Ba2LuAgO4 (P4/mmm)

Ba2LuAgO4 was modelled from Ba2ScAgO4 (P4/mmm; itself a constructed crystal) by replacing Sc by Lu.

How was it computed?
HSE06: hybrid DFT (VASP), gave the structure
r2SCAN: meta-GGA DFT (VASP), relaxed for itself
MACE-MPA-0+D3(BJ): machine-learned potential, relaxed for itself

Computing times, on virtual CPUs of a shared Intel Xeon server
Method | k-points | One run
HSE06 (VASP) | 3×3×2 | 5.4 min on 6 CPUs
r2SCAN (VASP) | 6×6×3 | 5.4 min on 1 CPU
mBJ (VASP) | 6×6×3 | 7.3 min on 1 CPU
DD-r2SCANH (VASP) | 4×4×2 | 4.6 min on 16 CPUs
MACE-MPA-0+D3(BJ) | n/a | under 1 s on 1 CPU
One run is the wall time to compute the 8-atom cell from scratch, at fixed geometry with those k-points, plus any analysis of its bands, orbitals and charges, which differs between methods. One run of DD-r2SCANH (VASP) leaves out the run for its permittivity. Semilocal runs correct the energies, forces and stresses of HSE06 (VASP) for a coarse k-mesh, and a single run's time leaves them out.

The HSE06 k-mesh is coarse, which can put its gap about 0.1 eV off.

Where are the atoms?
data_Ba2LuAgO4
_symmetry_space_group_name_H-M 'P4/mmm'
_symmetry_Int_Tables_number 123
_cell_length_a 4.283
_cell_length_b 4.283
_cell_length_c 8.544
_cell_angle_alpha 90
_cell_angle_beta 90
_cell_angle_gamma 90
loop_
_atom_site_label
_atom_site_fract_x
_atom_site_fract_y
_atom_site_fract_z
O1 0 0.5 0.5
O2 0 0 0.235
Lu1 0 0 0.5
Ag1 0 0 0
Ba1 0.5 0.5 0.2842

Ba has 8 O at 2.83 to 3.06 Å; Lu has 6 O at 2.14 to 2.26 Å.

What is known of its stability?
At 0 K, HSE06 finds no imaginary vibration at the zone centre, though PBEsol in the program VASP finds it unstable, with imaginary vibration at the zone centre (down to 130i cm⁻¹).

What does the calculation predict?
Property | HSE06 | r2SCAN | MACE-MPA-0+D3(BJ)
Band gap (eV) | 3.01 | 1.77 | n/a
Formation energy (eV/atom) | −2.515 | −2.690 | −2.638
Volume per atom (Å³) | 19.59 | 19.48 | 19.32
Harmonic-mean electron mass (m_e) | n/a | 1.275 | n/a
Harmonic-mean hole mass (m_e) | n/a | 0.86 | n/a
Highest TO phonon at Γ (cm⁻¹) | 628 | 636 | 588

In HSE06 the gap is indirect. mBJ in the program VASP disagrees on the harmonic-mean hole mass, giving 1.10 m_e.